Relaxed point defects in ZnS (R3m)

Each is one defect in a periodic cell, named by the atoms that it adds and removes. Nearby atoms may have rearranged, and its site needn't be the most stable one. Unless it was free, the lattice is the bulk crystal's, which may come from another functional.

P in place of one S atom (PS34Zn35, charge +1), loosely relaxed in r2SCAN:
70
Lattice="-7.6141 -6.594 0 1.9035 -9.8911 0 0 -2.198 15.6014" pbc="T T T"
Zn -5.68 -9.826 0.037
Zn -3.782 -6.503 0.024
Zn -1.827 -9.691 0.1
Zn -2.032 -3.182 0.05
Zn 0.015 -0.391 0.126
S -3.823 -13.168 2.306
S -3.804 -6.572 2.343
S 0.011 -6.567 2.303
S -5.701 -16.466 2.355
S -5.717 -9.854 2.362
S -1.88 -9.849 2.4
S -1.933 -3.256 2.37
Zn -5.712 -14.239 3.111
Zn -3.806 -10.971 3.102
Zn -1.889 -7.65 3.128
Zn -3.828 -4.38 3.115
Zn -0.01 -4.373 3.106
Zn -0.001 -10.971 3.171
Zn -5.681 -7.677 3.157
S -3.803 -11.015 5.438
S -3.818 -4.419 5.445
S 0.001 -4.419 5.443
S -5.709 -14.311 5.468
S -0.008 -11.016 5.492
S -5.699 -7.715 5.48
S -1.898 -7.703 5.458
Zn -5.712 -16.531 6.216
Zn -3.789 -13.194 6.222
Zn -5.707 -9.929 6.216
Zn -1.922 -9.899 6.227
Zn -3.799 -6.605 6.23
Zn -0.017 -6.6 6.228
Zn -1.911 -3.34 6.222
S -5.715 -16.605 8.589
S -3.776 -13.232 8.589
S -5.715 -9.975 8.551
S -1.941 -9.932 8.564
S -3.784 -6.637 8.562
S -0.019 -6.637 8.596
S -1.908 -3.384 8.556
Zn -5.701 -14.37 8.861
Zn -0.085 -11.091 9.301
Zn -5.632 -7.791 9.3
Zn -1.888 -14.363 9.398
Zn -3.823 -11.033 9.398
Zn -1.914 -7.762 9.399
Zn 0.008 -4.43 9.389
S -0.098 -11.135 11.628
S -5.629 -7.851 11.626
S -1.91 -14.342 11.718
S -3.796 -11.099 11.721
S -1.913 -7.729 11.721
S 0.015 -4.51 11.714
Zn -5.719 -16.717 11.885
P -5.695 -14.558 12.514
Zn -5.702 -10.01 12.461
Zn -1.923 -9.918 12.482
Zn -3.823 -6.627 12.48
Zn -1.887 -3.407 12.461
Zn -3.776 -13.251 12.629
Zn -0.018 -6.679 12.61
S -5.718 -15.817 14.354
S -0.033 -13.08 14.8
S -5.663 -9.824 14.795
S -1.867 -9.759 14.81
S -3.865 -6.524 14.812
S -3.69 -12.988 14.944
S -0.087 -6.365 14.927
Zn -3.795 -15.201 15.583
Zn -0.025 -8.572 15.579

P in place of one S atom (PS34Zn35, charge +3), loosely relaxed in r2SCAN:
70
Lattice="-7.6141 -6.594 0 1.9035 -9.8911 0 0 -2.198 15.6014" pbc="T T T"
Zn -3.822 -6.637 0.046
Zn -0.05 -6.65 0.044
Zn -1.9 -3.325 0.047
Zn -3.778 -13.257 0.114
Zn -1.875 -9.94 0.065
Zn -7.603 -6.631 0.108
S -5.734 -9.918 2.306
S -3.823 -6.634 2.346
S -1.92 -3.328 2.345
S -5.723 -16.516 2.403
S -3.826 -13.223 2.435
S -1.912 -9.914 2.362
S -0.024 -6.614 2.355
Zn -5.766 -14.327 3.127
Zn -3.827 -10.974 3.095
Zn -0.022 -11.034 3.111
Zn -5.711 -7.739 3.104
Zn -1.923 -7.718 3.11
Zn -3.788 -4.458 3.113
Zn -0.013 -4.412 3.097
S -0.029 -11.024 5.437
S -5.716 -7.712 5.432
S -1.952 -7.702 5.437
S -0.042 -4.383 5.426
S -5.781 -14.312 5.547
S -3.835 -10.962 5.465
S -3.798 -4.438 5.476
Zn -3.821 -13.194 5.648
Zn -5.729 -16.588 6.169
Zn -5.777 -9.89 6.177
Zn -1.889 -9.884 6.162
Zn -3.848 -6.632 6.232
Zn -0.123 -6.539 6.174
Zn -1.926 -3.294 6.237
S -5.739 -16.526 8.537
S -1.855 -9.868 8.509
S -5.799 -9.835 8.52
S -0.102 -6.533 8.535
Zn -5.812 -14.297 8.566
S -3.842 -6.59 8.579
S -1.949 -3.3 8.582
S -3.89 -13.169 9.202
Zn -3.827 -10.693 9.184
Zn -0.018 -11.018 9.33
Zn -5.727 -7.66 9.338
Zn -1.945 -7.703 9.326
Zn -0.023 -4.367 9.36
Zn -1.813 -14.363 9.474
P -4.865 -12.785 11.103
S -3.918 -10.877 11.58
S -0.009 -11.003 11.675
S -1.908 -7.827 11.679
S -5.726 -7.627 11.688
S -0.005 -4.355 11.699
S -1.665 -14.446 11.779
Zn -5.777 -9.811 12.534
Zn 0.061 -13.15 12.59
Zn -1.834 -9.97 12.589
Zn -3.773 -6.727 12.586
Zn -0.436 -6.375 12.627
Zn -5.737 -16.956 12.718
Zn -3.513 -13.613 12.728
S -5.721 -9.905 14.821
S 0.005 -6.657 14.812
S -5.711 -16.502 14.896
S -3.79 -13.261 14.908
S 0.031 -13.208 14.879
S -1.93 -9.957 14.85
S -3.798 -6.645 14.874
Zn -5.723 -12.101 15.588

P in place of one S atom (PS34Zn35, charge +2, atomic moments summing to 0.6 μB), loosely relaxed in r2SCAN:
70
Lattice="-7.6141 -6.594 0 1.9035 -9.8911 0 0 -2.198 15.6014" pbc="T T T"
Zn -3.747 -13.016 0.01
Zn -3.805 -6.513 0.049
Zn -0.1 -6.371 0.022
Zn -5.716 -9.818 0.052
Zn -1.857 -9.708 0.093
Zn -2.045 -3.171 0.072
Zn -0.009 -0.426 0.181
S -3.832 -13.175 2.309
S -0.001 -6.573 2.317
S -5.712 -16.467 2.386
S -5.722 -9.854 2.361
S -1.901 -9.855 2.383
S -3.814 -6.572 2.352
S -1.939 -3.256 2.379
Zn -5.723 -14.241 3.133
Zn -3.816 -10.973 3.111
Zn -1.905 -7.659 3.137
Zn -3.83 -4.383 3.132
Zn -0.014 -4.373 3.114
Zn -0.022 -10.97 3.182
Zn -5.686 -7.68 3.174
S -3.802 -11.008 5.439
S 0 -4.408 5.444
S -5.709 -14.307 5.484
S -0.011 -11.011 5.497
S -5.701 -7.714 5.491
S -1.901 -7.708 5.46
S -3.812 -4.414 5.454
Zn -5.713 -16.531 6.218
Zn -3.783 -13.184 6.211
Zn -5.706 -9.927 6.215
Zn -1.921 -9.899 6.229
Zn -3.797 -6.603 6.222
Zn -0.026 -6.589 6.212
Zn -1.908 -3.332 6.224
S -5.704 -16.586 8.611
S -3.768 -13.226 8.582
S -5.711 -9.968 8.555
S -1.936 -9.929 8.571
S -3.779 -6.634 8.559
S -0.024 -6.63 8.585
S -1.899 -3.37 8.563
Zn -5.701 -14.347 8.787
Zn -0.068 -11.074 9.28
Zn -5.629 -7.784 9.276
Zn -1.88 -14.358 9.354
Zn -3.821 -11.031 9.369
Zn -1.909 -7.758 9.373
Zn 0.013 -4.429 9.364
S -0.064 -11.081 11.631
S -5.565 -7.851 11.623
S -1.857 -14.343 11.694
S -3.802 -11.123 11.709
S -1.9 -7.758 11.711
S 0.028 -4.518 11.705
Zn -5.643 -16.84 12.014
Zn -5.694 -10.031 12.479
Zn -1.934 -9.936 12.505
Zn -3.768 -6.621 12.498
Zn -1.844 -3.38 12.464
P -5.708 -14.561 12.645
Zn -3.669 -13.267 12.596
Zn -0.064 -6.675 12.626
S -5.749 -15.808 14.385
S -0.044 -13.079 14.794
S -5.689 -9.823 14.802
S -1.898 -9.777 14.818
S -3.858 -6.536 14.814
S -3.739 -13.012 14.905
S -0.111 -6.376 14.932
